Relaxed surfaces of Ho2RuPt (P4/mmm)

Miller indices refer to the conventional cell with roughly a = 3.4 Å, c = 13.6 Å. A slab's termination, or an adsorbate's site, needn't be the most stable one. Unless it was free, the lattice is the bulk crystal's, which may come from another functional.

A (001) slab (8 Ho, 4 Pt and 4 Ru atoms), relaxed in RPBE with the first 11 atoms held:
16
Lattice="4.9268 0 0 0 4.9268 0 0 0 28.9729" pbc="T T F"
Pt 0 0 6.673
Ho 2.463 0 8.134
Ho 0 2.463 8.134
Pt 0 0 9.825
Pt 2.463 2.463 9.825
Ho 2.463 0 11.613
Ho 0 2.463 11.613
Ru 0 0 13.211
Ru 2.463 2.463 13.211
Ho 2.463 0 14.939
Ho 0 2.463 14.939
Ru 2.463 2.463 16.622
Ru 0 0 16.681
Ho 2.463 0 18.277
Ho 0 2.463 18.277
Pt 2.463 2.463 19.697

A (001) slab with N added as an adsorbate (16 Ho, 1 N, 8 Pt and 8 Ru atoms), relaxed in RPBE with the first 26 atoms held:
33
Lattice="4.9268 4.9268 0 -4.9268 4.9268 0 0 0 28.9729" pbc="T T F"
Pt -2.463 2.463 6.767
Pt 2.463 2.463 6.767
Ho 0 2.463 8.191
Ho -2.463 4.927 8.191
Ho 2.463 4.927 8.191
Ho 0 7.39 8.191
Ru 0 0 9.806
Ru -2.463 2.463 9.806
Ru 2.463 2.463 9.806
Ru 0 4.927 9.806
Ho 0 2.463 11.534
Ho -2.463 4.927 11.534
Ho 2.463 4.927 11.534
Ho 0 7.39 11.534
Ru 0 0 13.262
Ru -2.463 2.463 13.262
Ru 2.463 2.463 13.262
Ru 0 4.927 13.262
Ho 0 2.463 14.859
Ho -2.463 4.927 14.859
Ho 2.463 4.927 14.859
Ho 0 7.39 14.859
Pt 0 0 16.648
Pt -2.463 2.463 16.648
Pt 2.463 2.463 16.648
Pt 0 4.927 16.648
Ho -0.105 2.463 18.489
Ho -2.463 4.822 18.489
Ho 2.463 5.032 18.489
Ho 0.105 7.39 18.489
N -2.463 2.463 18.777
Pt 0 0 19.951
Pt 0 4.927 19.951

A (001) slab with N added as an adsorbate (16 Ho, 1 N, 8 Pt and 8 Ru atoms), relaxed in RPBE with the first 22 atoms held:
33
Lattice="4.9268 4.9268 0 -4.9268 4.9268 0 0 0 28.9729" pbc="T T F"
Pt 0 0 6.673
Pt 0 4.927 6.673
Ho 0 2.463 8.134
Ho -2.463 4.927 8.134
Ho 2.463 4.927 8.134
Ho 0 7.39 8.134
Pt 0 0 9.825
Pt -2.463 2.463 9.825
Pt 2.463 2.463 9.825
Pt 0 4.927 9.825
Ho 0 2.463 11.613
Ho -2.463 4.927 11.613
Ho 2.463 4.927 11.613
Ho 0 7.39 11.613
Ru 0 0 13.211
Ru -2.463 2.463 13.211
Ru 2.463 2.463 13.211
Ru 0 4.927 13.211
Ho 0 2.463 14.939
Ho -2.463 4.927 14.939
Ho 2.463 4.927 14.939
Ho 0 7.39 14.939
Ru 0 0 16.385
Ru -2.463 2.463 16.595
Ru 2.463 2.463 16.595
Ru 0 4.927 16.625
Ho 0 2.344 18.319
Ho -2.583 4.927 18.319
Ho 2.583 4.927 18.319
Ho 0 7.509 18.319
N 0 0 18.524
Pt -2.463 2.463 19.7
Pt 2.463 2.463 19.7
